Relaxed crystal structures

CeRu3Ge2 (P6/mmm), relaxed in PBE:
{"group": "P6/mmm", "cell": {"a": 5.611, "c": 3.81}, "sites": [["Ce", "1a", 0, 0, 0], ["Ge", "2c", "1/3", "2/3", 0], ["Ru", "3g", 0.5, 0, 0.5]]}

CeRh3Ga2 (P6/mmm), relaxed in PBE:
{"group": "P6/mmm", "cell": {"a": 5.587, "c": 3.867}, "sites": [["Ce", "1a", 0, 0, 0], ["Ga", "2c", "1/3", "2/3", 0], ["Rh", "3g", 0.5, 0, 0.5]]}
